Relaxed structures: P-4m2 InGaSb2(100) [zincblende (110)] on Pmn21 Cu2MgSiS4(010)

5 cells of InGaSb2(100) on 3 of Cu2MgSiS4(010), with [001] along [001]; the film is strained by +1.3% and −3.7% in the plane and +1.4% along its normal. The learned potential PET-MAD placed the film on the substrate, for up to three pairs of terminations. DFT then relaxed up to 6 Å on each side of the interface, with the rest of the substrate held and the rest of the film rigid, and the same atoms of each slab alone.

The interface (36 Cu, 25 Ga, 25 In, 18 Mg, 72 S, 50 Sb and 18 Si atoms), relaxed in r2SCAN+rVV10:
244
Lattice="6.1539 0 0 0 22.5205 0 0 0 53.76" pbc="T T F"
S 0.742 1.722 6.843
S 0.742 5.784 6.845
S 0.742 9.229 6.843
S 0.742 13.29 6.845
S 0.742 16.735 6.843
S 0.742 20.797 6.845
Cu 2.822 1.859 7.561
Cu 2.821 5.642 7.566
Cu 2.822 9.366 7.561
Cu 2.821 13.149 7.566
Cu 2.822 16.873 7.561
Cu 2.821 20.655 7.566
S 4.043 -0.002 7.751
S 4.043 7.505 7.751
S 4.043 15.012 7.751
Si 0.052 0 7.879
Si 0.052 7.506 7.879
Si 0.052 15.013 7.879
Mg 0.133 3.753 8.075
Mg 0.133 11.259 8.075
Mg 0.133 18.766 8.075
S 3.796 3.752 8.227
S 3.796 11.258 8.227
S 3.796 18.765 8.227
S 0.677 0.004 9.955
S 0.677 7.51 9.955
S 0.677 15.017 9.955
Mg 3.14 0.002 10.054
Mg 3.14 7.508 10.054
Mg 3.14 15.015 10.054
Si 3.122 3.755 10.266
Si 3.122 11.262 10.266
Si 3.122 18.768 10.266
S 0.988 3.755 10.369
S 0.988 11.262 10.369
S 0.988 18.768 10.369
Cu 0.01 1.832 11.134
Cu 0.008 5.68 11.131
Cu 0.01 9.339 11.134
Cu 0.008 13.186 11.131
Cu 0.01 16.846 11.134
Cu 0.008 20.693 11.131
S 3.891 2.024 11.26
S 3.89 5.487 11.259
S 3.891 9.531 11.26
S 3.89 12.994 11.259
S 3.891 17.037 11.26
S 3.89 20.501 11.259
S 0.801 1.72 13.304
S 0.801 5.787 13.304
S 0.801 9.226 13.304
S 0.801 13.294 13.304
S 0.801 16.733 13.304
S 0.801 20.801 13.304
Cu 3.069 1.895 13.407
Cu 3.069 5.612 13.407
Cu 3.069 9.402 13.407
Cu 3.069 13.119 13.407
Cu 3.069 16.909 13.407
Cu 3.069 20.625 13.407
S 4.064 0 14.221
S 4.064 7.507 14.221
S 4.064 15.014 14.221
Si 0.047 0 14.328
Si 0.047 7.507 14.328
Si 0.047 15.014 14.328
Mg 0.06 3.753 14.472
Mg 0.06 11.26 14.472
Mg 0.06 18.767 14.472
S 3.762 3.753 14.567
S 3.762 11.26 14.567
S 3.762 18.767 14.567
S 0.685 0 16.368
S 0.685 7.507 16.368
S 0.685 15.014 16.368
Mg 3.137 0 16.463
Mg 3.137 7.507 16.463
Mg 3.137 15.014 16.463
Si 3.124 3.753 16.607
Si 3.124 11.26 16.607
Si 3.124 18.767 16.607
S 0.987 3.753 16.713
S 0.987 11.26 16.713
S 0.987 18.767 16.713
Cu 6.146 1.858 17.528
Cu 6.146 5.648 17.528
Cu 6.146 9.365 17.528
Cu 6.146 13.155 17.528
Cu 6.146 16.872 17.528
Cu 6.146 20.662 17.528
S 3.878 2.034 17.63
S 3.878 5.473 17.63
S 3.878 9.54 17.63
S 3.878 12.98 17.63
S 3.878 17.047 17.63
S 3.878 20.487 17.63
S 0.829 9.194 19.642
S 0.832 13.325 19.64
S 0.805 1.711 19.693
S 0.794 5.792 19.685
S 0.796 16.73 19.68
S 0.805 20.807 19.692
Cu 3.069 1.915 19.792
Cu 3.06 5.643 19.785
Cu 3.093 9.405 19.797
Cu 3.095 13.112 19.798
Cu 3.062 16.877 19.785
Cu 3.07 20.601 19.792
S 4.062 -0.002 20.535
Si 0.037 -0.002 20.737
Si 0.043 7.511 20.707
S 4.053 7.514 20.653
Mg 0.074 11.259 20.663
Si 0.046 15.012 20.698
S 4.056 15.005 20.65
Mg 0.045 3.743 20.836
Mg 0.046 18.776 20.834
S 3.751 3.782 20.929
S 3.752 18.736 20.933
S 3.802 11.258 20.962
S 0.674 14.985 22.741
Mg 3.097 0 22.758
S 0.666 7.549 22.752
S 0.636 22.517 22.793
Mg 3.132 7.398 22.919
S 0.998 11.263 22.895
Mg 3.14 15.119 22.918
Si 3.117 3.683 22.975
Si 3.131 11.257 22.992
Si 3.116 18.836 22.978
S 0.972 3.854 23.061
S 0.971 18.663 23.06
Cu 6.043 13.055 23.707
Cu 6.05 9.485 23.753
Cu 6.111 1.949 23.873
Cu 6.109 20.566 23.875
S 3.845 1.972 23.97
Cu 6.109 5.723 24.016
Cu 6.11 16.796 24.021
S 3.843 20.548 23.974
S 3.868 5.352 24.124
S 3.822 9.513 24.069
S 3.827 13.002 24.068
S 3.868 17.165 24.126
Sb 0.944 2.224 26.249
Sb 0.852 6.749 26.23
Sb 0.563 11.232 26.226
Sb 0.843 15.732 26.225
Sb 0.934 20.257 26.253
In 2.519 4.543 26.5
In 2.365 9.118 26.484
In 2.357 13.359 26.475
In 2.512 17.939 26.499
In 2.425 22.497 26.852
Sb 4.263 9.001 28.547
Sb 4.257 13.475 28.541
Ga 5.851 2.276 28.57
Sb 4.373 4.496 28.56
Ga 5.752 6.774 28.555
Ga 5.719 11.238 28.65
Ga 5.745 15.704 28.553
Sb 4.366 17.982 28.56
Ga 5.845 20.202 28.575
Sb 4.484 22.5 28.643
In 2.68 4.509 30.802
Sb 0.992 6.742 30.826
In 2.643 8.98 30.829
In 2.644 13.5 30.828
Sb 0.988 15.736 30.823
In 2.678 17.968 30.803
In 2.682 22.5 30.811
Sb 1.047 2.247 30.852
Sb 1.007 11.24 30.862
Sb 1.047 20.232 30.853
Ga 5.735 2.231 33.081
Sb 4.303 4.483 33.081
Ga 5.735 6.735 33.081
Sb 4.303 8.987 33.081
Ga 5.735 11.239 33.081
Sb 4.303 13.491 33.081
Ga 5.735 15.743 33.081
Sb 4.303 17.995 33.081
Ga 5.735 20.247 33.081
Sb 4.303 22.5 33.081
Sb 1.014 2.231 35.335
In 2.659 4.483 35.335
Sb 1.014 6.735 35.335
In 2.659 8.987 35.335
Sb 1.014 11.239 35.335
In 2.659 13.491 35.335
Sb 1.014 15.743 35.335
In 2.659 17.995 35.335
Sb 1.014 20.247 35.335
In 2.659 22.5 35.335
Ga 5.735 2.231 37.588
Sb 4.303 4.483 37.588
Ga 5.735 6.735 37.588
Sb 4.303 8.987 37.588
Ga 5.735 11.239 37.588
Sb 4.303 13.491 37.588
Ga 5.735 15.743 37.588
Sb 4.303 17.995 37.588
Ga 5.735 20.247 37.588
Sb 4.303 22.5 37.588
Sb 1.014 2.231 39.841
In 2.659 4.483 39.841
Sb 1.014 6.735 39.841
In 2.659 8.987 39.841
Sb 1.014 11.239 39.841
In 2.659 13.491 39.841
Sb 1.014 15.743 39.841
In 2.659 17.995 39.841
Sb 1.014 20.247 39.841
In 2.659 22.5 39.841
Ga 5.735 2.231 42.095
Sb 4.303 4.483 42.095
Ga 5.735 6.735 42.095
Sb 4.303 8.987 42.095
Ga 5.735 11.239 42.095
Sb 4.303 13.491 42.095
Ga 5.735 15.743 42.095
Sb 4.303 17.995 42.095
Ga 5.735 20.247 42.095
Sb 4.303 22.5 42.095
Sb 1.061 2.229 44.288
Sb 1.061 6.733 44.288
Sb 1.061 11.237 44.288
Sb 1.061 15.741 44.288
Sb 1.061 20.245 44.288
In 2.739 4.482 44.459
In 2.739 8.986 44.459
In 2.739 13.49 44.459
In 2.739 17.994 44.459
In 2.739 22.498 44.459
Ga 5.296 2.229 46.082
Ga 5.296 6.733 46.082
Ga 5.296 11.238 46.082
Ga 5.296 15.742 46.082
Ga 5.296 20.246 46.082
Sb 4.137 4.481 46.939
Sb 4.137 8.985 46.939
Sb 4.137 13.489 46.939
Sb 4.137 17.993 46.939
Sb 4.137 22.497 46.939

The strained slab of P-4m2 InGaSb2(100) [zincblende (110)] alone (25 Ga, 25 In and 50 Sb atoms), relaxed in r2SCAN+rVV10:
100
Lattice="6.1539 0 0 0 22.5205 0 0 0 34.56" pbc="T T F"
Sb 0.72 2.229 6.857
Sb 0.721 6.734 6.856
Sb 0.72 11.238 6.857
Sb 0.721 15.742 6.857
Sb 0.72 20.246 6.857
In 2.188 4.481 7.57
In 2.188 8.986 7.57
In 2.188 13.49 7.57
In 2.189 17.994 7.57
In 2.188 22.498 7.57
Ga 5.766 2.23 9.281
Sb 4.312 4.482 9.348
Ga 5.767 6.734 9.281
Sb 4.312 8.986 9.348
Ga 5.766 11.238 9.281
Sb 4.312 13.49 9.348
Ga 5.767 15.742 9.281
Sb 4.312 17.994 9.348
Ga 5.766 20.247 9.281
Sb 4.312 22.499 9.348
Sb 0.978 2.231 11.586
In 2.634 4.483 11.599
Sb 0.978 6.735 11.586
In 2.634 8.987 11.599
Sb 0.978 11.239 11.586
In 2.634 13.491 11.599
Sb 0.978 15.744 11.586
In 2.634 17.996 11.599
Sb 0.978 20.247 11.586
In 2.634 22.5 11.599
Ga 5.716 2.23 13.845
Sb 4.285 4.482 13.845
Ga 5.716 6.734 13.845
Sb 4.285 8.986 13.845
Ga 5.716 11.238 13.845
Sb 4.285 13.49 13.845
Ga 5.716 15.742 13.845
Sb 4.285 17.994 13.845
Ga 5.716 20.246 13.845
Sb 4.285 22.498 13.845
Sb 0.995 2.23 16.099
In 2.64 4.482 16.099
Sb 0.995 6.734 16.099
In 2.64 8.986 16.099
Sb 0.995 11.238 16.099
In 2.64 13.49 16.099
Sb 0.995 15.742 16.099
In 2.64 17.994 16.099
Sb 0.995 20.246 16.099
In 2.64 22.498 16.099
Ga 5.716 2.23 18.352
Sb 4.285 4.482 18.352
Ga 5.716 6.734 18.352
Sb 4.285 8.986 18.352
Ga 5.716 11.238 18.352
Sb 4.285 13.49 18.352
Ga 5.716 15.742 18.352
Sb 4.285 17.994 18.352
Ga 5.716 20.246 18.352
Sb 4.285 22.498 18.352
Sb 0.995 2.23 20.606
In 2.64 4.482 20.606
Sb 0.995 6.734 20.606
In 2.64 8.986 20.606
Sb 0.995 11.238 20.606
In 2.64 13.49 20.606
Sb 0.995 15.742 20.606
In 2.64 17.994 20.606
Sb 0.995 20.246 20.606
In 2.64 22.498 20.606
Ga 5.716 2.23 22.859
Sb 4.285 4.482 22.859
Ga 5.716 6.734 22.859
Sb 4.285 8.986 22.859
Ga 5.716 11.238 22.859
Sb 4.285 13.49 22.859
Ga 5.716 15.742 22.859
Sb 4.285 17.994 22.859
Ga 5.716 20.246 22.859
Sb 4.285 22.498 22.859
Sb 1.042 2.228 25.053
Sb 1.042 6.732 25.053
Sb 1.042 11.236 25.053
Sb 1.042 15.74 25.053
Sb 1.042 20.244 25.053
In 2.72 4.481 25.223
In 2.72 8.985 25.223
In 2.72 13.489 25.223
In 2.72 17.993 25.223
In 2.72 22.497 25.223
Ga 5.277 2.228 26.846
Ga 5.277 6.732 26.846
Ga 5.277 11.237 26.846
Ga 5.277 15.741 26.846
Ga 5.277 20.245 26.846
Sb 4.118 4.479 27.703
Sb 4.118 8.984 27.703
Sb 4.118 13.488 27.703
Sb 4.118 17.992 27.703
Sb 4.118 22.496 27.703

The interface (36 Cu, 25 Ga, 25 In, 18 Mg, 72 S, 50 Sb and 18 Si atoms), relaxed in r2SCAN+rVV10:
244
Lattice="6.1539 0 0 0 22.5205 0 0 0 53.76" pbc="T T F"
S 0.742 1.722 6.86
S 0.742 5.784 6.862
S 0.742 9.229 6.86
S 0.742 13.29 6.862
S 0.742 16.735 6.86
S 0.742 20.797 6.862
Cu 2.822 1.859 7.578
Cu 2.821 5.642 7.583
Cu 2.822 9.366 7.578
Cu 2.821 13.149 7.583
Cu 2.822 16.873 7.578
Cu 2.821 20.655 7.583
S 4.043 -0.002 7.768
S 4.043 7.505 7.768
S 4.043 15.012 7.768
Si 0.052 0 7.896
Si 0.052 7.506 7.896
Si 0.052 15.013 7.896
Mg 0.133 3.753 8.092
Mg 0.133 11.259 8.092
Mg 0.133 18.766 8.092
S 3.796 3.752 8.244
S 3.796 11.258 8.244
S 3.796 18.765 8.244
S 0.677 0.004 9.972
S 0.677 7.51 9.972
S 0.677 15.017 9.972
Mg 3.14 0.002 10.071
Mg 3.14 7.508 10.071
Mg 3.14 15.015 10.071
Si 3.122 3.755 10.283
Si 3.122 11.262 10.283
Si 3.122 18.768 10.283
S 0.988 3.755 10.386
S 0.988 11.262 10.386
S 0.988 18.768 10.386
Cu 0.008 5.68 11.148
Cu 0.008 13.186 11.148
Cu 0.008 20.693 11.148
Cu 0.01 1.832 11.15
Cu 0.01 9.339 11.15
Cu 0.01 16.846 11.15
S 3.891 2.024 11.277
S 3.89 5.487 11.276
S 3.891 9.531 11.277
S 3.89 12.994 11.276
S 3.891 17.037 11.277
S 3.89 20.501 11.276
S 0.801 1.72 13.321
S 0.801 5.787 13.321
S 0.801 9.226 13.321
S 0.801 13.294 13.321
S 0.801 16.733 13.321
S 0.801 20.801 13.321
Cu 3.069 1.895 13.424
Cu 3.069 5.612 13.424
Cu 3.069 9.402 13.424
Cu 3.069 13.119 13.424
Cu 3.069 16.909 13.424
Cu 3.069 20.625 13.424
S 4.064 0 14.238
S 4.064 7.507 14.238
S 4.064 15.014 14.238
Si 0.047 0 14.345
Si 0.047 7.507 14.345
Si 0.047 15.014 14.345
Mg 0.06 3.753 14.489
Mg 0.06 11.26 14.489
Mg 0.06 18.767 14.489
S 3.762 3.753 14.584
S 3.762 11.26 14.584
S 3.762 18.767 14.584
S 0.685 0 16.385
S 0.685 7.507 16.385
S 0.685 15.014 16.385
Mg 3.137 0 16.48
Mg 3.137 7.507 16.48
Mg 3.137 15.014 16.48
Si 3.124 3.753 16.624
Si 3.124 11.26 16.624
Si 3.124 18.767 16.624
S 0.987 3.753 16.73
S 0.987 11.26 16.73
S 0.987 18.767 16.73
Cu 6.146 1.858 17.545
Cu 6.146 5.648 17.545
Cu 6.146 9.365 17.545
Cu 6.146 13.155 17.545
Cu 6.146 16.872 17.545
Cu 6.146 20.662 17.545
S 3.878 2.034 17.647
S 3.878 5.473 17.647
S 3.878 9.54 17.647
S 3.878 12.98 17.647
S 3.878 17.047 17.647
S 3.878 20.487 17.647
S 0.823 9.204 19.642
S 0.825 1.737 19.692
S 0.811 5.783 19.659
S 0.833 13.295 19.672
S 0.805 16.703 19.723
S 0.811 20.831 19.72
Cu 3.095 1.956 19.829
Cu 3.077 5.634 19.805
Cu 3.086 9.38 19.807
Cu 3.1 13.066 19.826
Cu 3.073 16.882 19.812
Cu 3.08 20.638 19.815
S 4.07 0.029 20.593
S 4.063 14.983 20.622
Si 0.051 0.035 20.742
Si 0.048 7.5 20.658
S 4.057 7.505 20.695
Mg 0.058 11.251 20.726
Si 0.046 14.978 20.743
Mg 0.057 3.758 20.822
Mg 0.067 18.77 20.854
S 3.769 18.758 20.927
S 3.771 3.812 21.022
S 3.783 11.21 21.01
S 0.71 7.506 22.679
S 0.667 0.103 22.794
S 0.664 14.891 22.792
Mg 3.141 22.494 22.842
Mg 3.141 15.065 22.881
S 0.978 3.96 23.046
Mg 3.183 7.466 22.992
S 0.975 11.125 22.951
Si 3.115 11.288 23.046
Si 3.174 18.773 22.991
Si 3.12 3.724 23.066
S 1.013 18.742 23.084
Cu 5.977 9.314 23.73
Cu 6.138 16.835 23.844
Cu 6.149 20.661 23.82
Cu 6.106 2.062 23.86
Cu 6.066 12.94 23.875
Cu 6.067 5.805 24.042
S 3.897 20.486 24.014
S 3.836 1.999 24.056
S 3.801 13.005 24.084
S 3.895 17.081 24.062
S 3.8 9.568 24.23
S 3.832 5.403 24.278
Sb 0.827 7.3 26.104
Sb 0.92 2.705 26.202
Sb 0.808 12 26.201
Sb 0.987 16.364 26.177
Sb 1.019 20.865 26.177
Ga 2.22 9.658 26.415
Ga 2.299 5.061 26.476
Ga 2.163 14.106 26.945
Ga 2.207 18.599 26.883
Ga 2.189 0.568 27.007
In 5.571 7.346 28.533
In 5.647 20.854 28.548
In 5.606 2.891 28.58
Sb 3.898 5.097 28.629
Sb 3.84 9.566 28.586
In 5.551 11.779 28.605
In 5.629 16.335 28.555
Sb 4.029 0.588 28.832
Sb 3.986 14.093 28.803
Sb 4.004 18.602 28.774
Sb 1.046 2.853 30.891
Ga 2.485 5.101 30.909
Sb 1.017 7.341 30.86
Ga 2.48 9.575 30.904
Sb 1.036 11.822 30.887
Sb 1.044 16.355 30.888
Sb 1.049 20.844 30.889
Ga 2.458 0.586 30.973
Ga 2.449 14.094 30.969
Ga 2.483 18.6 30.961
Sb 3.924 0.582 33.166
In 5.569 2.834 33.166
Sb 3.924 5.086 33.166
In 5.569 7.338 33.166
Sb 3.924 9.59 33.166
In 5.569 11.842 33.166
Sb 3.924 14.095 33.166
In 5.569 16.346 33.166
Sb 3.924 18.599 33.166
In 5.569 20.851 33.166
Ga 2.492 0.582 35.42
Sb 1.06 2.834 35.42
Ga 2.492 5.086 35.42
Sb 1.06 7.338 35.42
Ga 2.492 9.59 35.42
Sb 1.06 11.842 35.42
Ga 2.492 14.095 35.42
Sb 1.06 16.346 35.42
Ga 2.492 18.599 35.42
Sb 1.06 20.851 35.42
Sb 3.924 0.582 37.673
In 5.569 2.834 37.673
Sb 3.924 5.086 37.673
In 5.569 7.338 37.673
Sb 3.924 9.59 37.673
In 5.569 11.842 37.673
Sb 3.924 14.095 37.673
In 5.569 16.346 37.673
Sb 3.924 18.599 37.673
In 5.569 20.851 37.673
Ga 2.492 0.582 39.927
Sb 1.06 2.834 39.927
Ga 2.492 5.086 39.927
Sb 1.06 7.338 39.927
Ga 2.492 9.59 39.927
Sb 1.06 11.842 39.927
Ga 2.492 14.095 39.927
Sb 1.06 16.346 39.927
Ga 2.492 18.599 39.927
Sb 1.06 20.851 39.927
Sb 3.924 0.582 42.18
In 5.569 2.834 42.18
Sb 3.924 5.086 42.18
In 5.569 7.338 42.18
Sb 3.924 9.59 42.18
In 5.569 11.842 42.18
Sb 3.924 14.095 42.18
In 5.569 16.346 42.18
Sb 3.924 18.599 42.18
In 5.569 20.851 42.18
Sb 1.1 2.832 44.428
Sb 1.1 7.336 44.428
Sb 1.1 11.84 44.428
Sb 1.1 16.345 44.428
Sb 1.1 20.849 44.428
Ga 2.542 0.579 44.488
Ga 2.542 5.083 44.488
Ga 2.542 9.588 44.488
Ga 2.542 14.092 44.488
Ga 2.542 18.596 44.488
In 5.117 2.832 46.194
In 5.117 7.336 46.194
In 5.117 11.84 46.194
In 5.117 16.344 46.194
In 5.117 20.848 46.194
Sb 3.664 0.577 46.913
Sb 3.664 5.081 46.913
Sb 3.664 9.585 46.913
Sb 3.664 14.089 46.913
Sb 3.664 18.594 46.913

The strained slab of P-4m2 InGaSb2(100) [zincblende (110)] alone (25 Ga, 25 In and 50 Sb atoms), relaxed in r2SCAN+rVV10:
100
Lattice="6.1539 0 0 0 22.5205 0 0 0 34.56" pbc="T T F"
Sb 0.852 2.833 6.845
Sb 0.852 7.338 6.845
Sb 0.852 11.844 6.846
Sb 0.849 16.348 6.843
Sb 0.849 20.85 6.842
Ga 2.001 0.58 7.722
Ga 2.002 5.085 7.722
Ga 2.002 9.59 7.722
Ga 2.002 14.097 7.722
Ga 2.002 18.599 7.721
In 5.581 2.835 9.305
In 5.581 7.339 9.305
In 5.581 11.844 9.306
In 5.58 16.348 9.304
In 5.58 20.851 9.304
Sb 3.913 0.583 9.537
Sb 3.914 5.087 9.537
Sb 3.914 9.592 9.537
Sb 3.914 14.096 9.537
Sb 3.913 18.6 9.537
Sb 1.003 2.835 11.661
Sb 1.003 7.339 11.661
Sb 1.003 11.844 11.661
Sb 1.002 16.348 11.66
Sb 1.002 20.852 11.66
Ga 2.443 0.583 11.757
Ga 2.444 5.087 11.757
Ga 2.443 9.592 11.757
Ga 2.444 14.097 11.757
Ga 2.443 18.6 11.757
Sb 3.901 0.584 13.964
In 5.546 2.836 13.964
Sb 3.901 5.088 13.964
In 5.546 7.34 13.964
Sb 3.901 9.592 13.964
In 5.546 11.845 13.964
Sb 3.901 14.097 13.964
In 5.546 16.349 13.964
Sb 3.901 18.601 13.964
In 5.546 20.853 13.964
Ga 2.469 0.584 16.218
Sb 1.037 2.836 16.218
Ga 2.469 5.088 16.218
Sb 1.037 7.34 16.218
Ga 2.469 9.592 16.218
Sb 1.037 11.845 16.218
Ga 2.469 14.097 16.218
Sb 1.037 16.349 16.218
Ga 2.469 18.601 16.218
Sb 1.037 20.853 16.218
Sb 3.901 0.584 18.471
In 5.546 2.836 18.471
Sb 3.901 5.088 18.471
In 5.546 7.34 18.471
Sb 3.901 9.592 18.471
In 5.546 11.845 18.471
Sb 3.901 14.097 18.471
In 5.546 16.349 18.471
Sb 3.901 18.601 18.471
In 5.546 20.853 18.471
Ga 2.469 0.584 20.725
Sb 1.037 2.836 20.725
Ga 2.469 5.088 20.725
Sb 1.037 7.34 20.725
Ga 2.469 9.592 20.725
Sb 1.037 11.845 20.725
Ga 2.469 14.097 20.725
Sb 1.037 16.349 20.725
Ga 2.469 18.601 20.725
Sb 1.037 20.853 20.725
Sb 3.901 0.584 22.978
In 5.546 2.836 22.978
Sb 3.901 5.088 22.978
In 5.546 7.34 22.978
Sb 3.901 9.592 22.978
In 5.546 11.845 22.978
Sb 3.901 14.097 22.978
In 5.546 16.349 22.978
Sb 3.901 18.601 22.978
In 5.546 20.853 22.978
Sb 1.077 2.834 25.226
Sb 1.077 7.338 25.226
Sb 1.077 11.843 25.226
Sb 1.077 16.347 25.226
Sb 1.077 20.851 25.226
Ga 2.519 0.581 25.287
Ga 2.519 5.085 25.287
Ga 2.519 9.59 25.287
Ga 2.519 14.094 25.287
Ga 2.519 18.598 25.287
In 5.094 2.834 26.992
In 5.094 7.338 26.992
In 5.094 11.842 26.992
In 5.094 16.346 26.992
In 5.094 20.85 26.992
Sb 3.642 0.579 27.712
Sb 3.642 5.083 27.712
Sb 3.642 9.588 27.712
Sb 3.642 14.092 27.712
Sb 3.642 18.596 27.712
